Relaxed structures: P4/mbm RbAlF4(001) on Fm-3m PbTe(100)

4 cells of RbAlF4(001) on 5 of PbTe(100), with [010] along [01-3]; the film is strained by +1.4% and +1.4% in the plane and −0.6% along its normal. The learned potential PET-MAD placed the film on the substrate, for up to three pairs of terminations. DFT then relaxed up to 6 Å on each side of the interface, with the rest of the substrate held and the rest of the film rigid, and the same atoms of each slab alone.

The interface (24 Al, 96 F, 35 Pb, 24 Rb and 35 Te atoms), relaxed in r2SCAN+rVV10:
214
Lattice="4.6017 9.2034 0 -9.2034 4.6017 0 0 0 53.76" pbc="T T F"
Te -2.306 2.303 6.685
Te -6.907 6.905 6.685
Te -2.306 6.905 6.685
Te 2.296 6.905 6.685
Te -2.306 11.506 6.685
Pb -0.006 0.011 6.835
Pb -4.607 4.613 6.835
Pb -0.006 4.613 6.835
Pb -4.607 9.214 6.835
Pb -0.006 9.214 6.835
Pb -2.298 2.302 9.807
Pb -6.9 6.903 9.807
Pb -2.298 6.903 9.807
Pb 2.304 6.903 9.807
Pb -2.298 11.505 9.807
Te -4.602 4.597 9.906
Te 0 4.597 9.906
Te -4.602 9.199 9.906
Te 0 9.199 9.906
Te -4.602 13.801 9.906
Pb 0 0 13.199
Te -2.301 2.301 13.199
Pb -4.602 4.602 13.199
Pb 0 4.602 13.199
Te -6.902 6.902 13.199
Te -2.301 6.902 13.199
Te 2.301 6.902 13.199
Pb -4.602 9.203 13.199
Pb 0 9.203 13.199
Te -2.301 11.504 13.199
Te 0 0 16.453
Pb -2.301 2.301 16.453
Te -4.602 4.602 16.453
Te 0 4.602 16.453
Pb -6.902 6.902 16.453
Pb -2.301 6.902 16.453
Pb 2.301 6.902 16.453
Te -4.602 9.203 16.453
Te 0 9.203 16.453
Pb -2.301 11.504 16.453
Pb 0 0 19.707
Te -2.301 2.301 19.707
Pb -4.602 4.602 19.707
Pb 0 4.602 19.707
Te -6.902 6.902 19.707
Te -2.301 6.902 19.707
Te 2.301 6.902 19.707
Pb -4.602 9.203 19.707
Pb 0 9.203 19.707
Te -2.301 11.504 19.707
Te -4.618 4.58 22.995
Te -0.014 4.575 23.02
Pb -2.306 6.88 23.045
Te -4.613 9.178 23.005
Te -0.01 9.182 23.01
Te 4.588 9.177 22.982
Pb -2.318 2.282 23.087
Pb -6.924 6.882 23.098
Pb 2.282 6.865 23.066
Pb -2.309 11.476 23.12
Pb 4.551 9.123 26.032
Pb -4.653 4.622 26.058
Pb -0.029 4.559 26.116
Pb -4.58 9.154 26.078
Pb 0.012 9.199 26.09
Te -2.307 2.27 26.219
Te -6.919 6.884 26.234
Te -2.32 6.866 26.162
Te 2.278 6.88 26.19
Te -2.311 11.482 26.258
Rb -3.921 3.173 29.639
Rb -8.514 5.52 29.639
Rb -6.244 10.107 29.647
Rb -1.639 7.785 29.67
F -1.622 2.039 30.391
F -6.222 4.347 30.366
F -2.789 5.484 30.385
F 0.652 6.612 30.387
F -7.417 7.822 30.391
F -3.953 8.924 30.361
F -0.479 10.092 30.364
F -5.108 12.426 30.364
F -3.455 1.741 32.139
Al -1.637 2.041 32.145
F -8.056 4.043 32.119
Al -6.238 4.343 32.123
Al -2.791 5.49 32.142
F -6.568 6.152 32.131
Al 0.66 6.641 32.143
F 2.477 6.945 32.139
Al -7.392 7.796 32.146
F 0.329 8.448 32.133
F -5.759 8.646 32.144
Al -3.944 8.946 32.121
F -2.126 9.249 32.121
Al -0.488 10.095 32.123
F -4.273 10.754 32.105
F -1.311 11.736 32.134
Al -5.091 12.4 32.122
F 0.182 2.337 32.169
F -1.965 3.849 32.16
F -4.422 4.64 32.15
F 0.985 4.835 32.192
F -1.159 6.344 32.16
F -3.612 7.137 32.152
F 3.285 9.437 32.169
F -1.649 2.044 33.904
F -6.25 4.342 33.882
F -2.795 5.493 33.9
F 0.664 6.665 33.901
F -7.373 7.781 33.904
F -3.936 8.963 33.88
F -0.494 10.09 33.882
F -5.072 12.38 33.881
Rb -3.939 3.194 35.234
Rb -0.487 4.344 35.234
Rb -8.54 5.495 35.234
Rb -5.089 6.644 35.234
Rb -1.638 7.795 35.234
Rb 1.814 8.945 35.234
Rb -6.239 10.096 35.234
Rb -2.788 11.246 35.234
F -1.639 2.044 36.575
F -6.24 4.344 36.575
F -2.787 5.496 36.576
F 0.662 6.645 36.575
F -7.389 7.797 36.576
F -3.94 8.946 36.575
F -0.486 10.098 36.576
F -5.088 12.399 36.576
F -3.459 1.756 38.335
Al -1.638 2.044 38.333
F 0.183 2.331 38.331
F -1.925 3.865 38.33
F -8.061 4.057 38.335
Al -6.24 4.345 38.333
F -4.418 4.631 38.331
F 0.95 4.824 38.336
Al -2.788 5.495 38.333
F -6.527 6.166 38.33
F -1.159 6.358 38.335
Al 0.663 6.646 38.333
F 2.484 6.932 38.331
F -3.652 7.125 38.336
Al -7.39 7.796 38.333
F 0.375 8.467 38.33
F -5.76 8.659 38.335
Al -3.939 8.946 38.333
F -2.117 9.233 38.331
F 3.251 9.426 38.336
Al -0.487 10.097 38.333
F -4.226 10.767 38.33
F -1.351 11.727 38.336
Al -5.089 12.398 38.333
F -1.637 2.044 40.09
F -6.239 4.345 40.09
F -2.789 5.494 40.09
F 0.663 6.646 40.09
F -7.391 7.795 40.09
F -3.938 8.947 40.09
F -0.488 10.096 40.09
F -5.09 12.397 40.09
Rb -3.939 3.194 41.432
Rb -0.487 4.344 41.432
Rb -8.54 5.495 41.432
Rb -5.089 6.644 41.432
Rb -1.638 7.795 41.432
Rb 1.814 8.945 41.432
Rb -6.239 10.096 41.432
Rb -2.788 11.246 41.432
F -1.645 2.044 42.802
F -6.246 4.345 42.802
F -2.794 5.497 42.801
F 0.656 6.646 42.802
F -7.396 7.798 42.801
F -3.946 8.947 42.802
F -0.493 10.099 42.801
F -5.095 12.4 42.801
Al -1.645 2.044 44.56
F 0.163 2.371 44.554
F -1.948 3.86 44.557
Al -6.247 4.345 44.56
F -4.439 4.672 44.554
F 0.958 4.83 44.559
Al -2.795 5.496 44.559
F -6.55 6.161 44.557
F -1.152 6.318 44.556
Al 0.656 6.646 44.56
F 2.463 6.973 44.554
F -3.644 7.131 44.559
Al -7.397 7.797 44.559
F 0.352 8.462 44.557
F -5.754 8.619 44.556
Al -3.946 8.947 44.56
F -2.138 9.274 44.554
F 3.259 9.432 44.559
Al -0.495 10.098 44.559
F -4.249 10.763 44.557
F 1.149 10.92 44.556
F -1.343 11.732 44.559
Al -5.096 12.399 44.559
F -3.453 13.22 44.556
F -1.648 2.046 46.323
F -6.25 4.347 46.323
F -2.799 5.494 46.323
F 0.652 6.647 46.323
F -7.401 7.795 46.323
F -3.949 8.948 46.323
F -0.499 10.096 46.323
F -5.1 12.397 46.323
Rb -0.497 4.345 47.068
Rb -5.099 6.646 47.068
Rb 1.804 8.947 47.068
Rb -2.798 11.248 47.068

The strained slab of P4/mbm RbAlF4(001) alone (24 Al, 96 F and 24 Rb atoms), relaxed in r2SCAN+rVV10:
144
Lattice="4.6017 9.2034 0 -9.2034 4.6017 0 0 0 30.72" pbc="T T F"
Rb -3.931 3.193 6.633
Rb -8.533 5.495 6.633
Rb -1.63 7.793 6.633
Rb -6.232 10.095 6.633
F -1.638 2.027 7.39
F -6.239 4.328 7.387
F -2.798 5.502 7.389
F 0.662 6.625 7.39
F -7.404 7.806 7.389
F -3.94 8.926 7.387
F -0.496 10.104 7.387
F -5.103 12.408 7.387
Al -1.641 2.039 9.148
F -1.967 3.849 9.144
F -8.061 4.044 9.148
Al -6.243 4.34 9.145
Al -2.792 5.492 9.147
F -6.57 6.149 9.141
Al 0.66 6.641 9.148
Al -7.393 7.793 9.147
F 0.332 8.449 9.142
Al -3.942 8.942 9.145
Al -0.491 10.093 9.145
F -4.27 10.75 9.138
Al -5.093 12.394 9.145
F -3.46 1.742 9.151
F 0.177 2.337 9.156
F -4.425 4.638 9.152
F 0.983 4.832 9.178
F -1.159 6.345 9.153
F 2.478 6.938 9.154
F -3.618 7.133 9.175
F -5.76 8.645 9.15
F -2.124 9.239 9.15
F 3.284 9.434 9.175
F -1.318 11.735 9.172
F -1.643 2.051 10.906
F -6.245 4.352 10.904
F -2.785 5.483 10.906
F 0.659 6.655 10.906
F -7.383 7.782 10.906
F -3.943 8.956 10.904
F -0.484 10.084 10.904
F -5.083 12.383 10.904
Rb -3.934 3.191 12.258
Rb -0.483 4.341 12.258
Rb -8.536 5.492 12.258
Rb -5.085 6.642 12.258
Rb -1.634 7.793 12.258
Rb 1.818 8.943 12.258
Rb -6.235 10.094 12.258
Rb -2.784 11.244 12.258
F -1.635 2.041 13.599
F -6.236 4.342 13.599
F -2.783 5.494 13.6
F 0.666 6.643 13.599
F -7.385 7.795 13.6
F -3.935 8.944 13.599
F -0.482 10.095 13.6
F -5.084 12.396 13.6
F -3.455 1.754 15.359
Al -1.634 2.042 15.357
F 0.188 2.328 15.355
F -1.921 3.862 15.354
F -8.057 4.055 15.359
Al -6.236 4.342 15.357
F -4.414 4.629 15.355
F 0.954 4.822 15.36
Al -2.784 5.493 15.357
F -6.523 6.163 15.354
F -1.154 6.355 15.359
Al 0.667 6.643 15.357
F 2.488 6.93 15.355
F -3.648 7.123 15.36
Al -7.386 7.793 15.357
F 0.38 8.464 15.354
F -5.756 8.656 15.359
Al -3.935 8.944 15.357
F -2.113 9.231 15.355
F 3.255 9.424 15.36
Al -0.483 10.094 15.357
F -4.222 10.765 15.354
F -1.347 11.725 15.36
Al -5.085 12.395 15.357
F -1.633 2.042 17.114
F -6.235 4.342 17.114
F -2.785 5.492 17.114
F 0.668 6.643 17.114
F -7.386 7.793 17.114
F -3.934 8.944 17.114
F -0.484 10.094 17.114
F -5.085 12.394 17.114
Rb -3.934 3.191 18.456
Rb -0.483 4.341 18.456
Rb -8.536 5.492 18.456
Rb -5.085 6.642 18.456
Rb -1.634 7.793 18.456
Rb 1.818 8.943 18.456
Rb -6.235 10.094 18.456
Rb -2.784 11.244 18.456
F -1.64 2.042 19.826
F -6.242 4.343 19.826
F -2.79 5.495 19.825
F 0.66 6.643 19.826
F -7.392 7.796 19.825
F -3.941 8.944 19.826
F -0.489 10.097 19.825
F -5.091 12.397 19.825
Al -1.641 2.042 21.584
F 0.167 2.369 21.578
F -1.944 3.858 21.581
Al -6.243 4.343 21.584
F -4.435 4.67 21.578
F 0.962 4.827 21.583
Al -2.791 5.494 21.583
F -6.546 6.159 21.581
F -1.148 6.316 21.58
Al 0.66 6.644 21.584
F 2.467 6.971 21.578
F -3.639 7.128 21.583
Al -7.393 7.794 21.583
F 0.357 8.46 21.581
F -5.75 8.616 21.58
Al -3.942 8.944 21.584
F -2.134 9.272 21.578
F 3.263 9.429 21.583
Al -0.49 10.095 21.583
F -4.245 10.761 21.581
F 1.153 10.917 21.58
F -1.338 11.73 21.583
Al -5.092 12.396 21.583
F -3.449 13.218 21.58
F -1.644 2.043 23.347
F -6.246 4.344 23.347
F -2.795 5.492 23.346
F 0.657 6.645 23.347
F -7.397 7.793 23.346
F -3.945 8.946 23.347
F -0.494 10.094 23.346
F -5.096 12.395 23.346
Rb -0.493 4.343 24.092
Rb -5.095 6.644 24.092
Rb 1.808 8.944 24.092
Rb -2.794 11.245 24.092
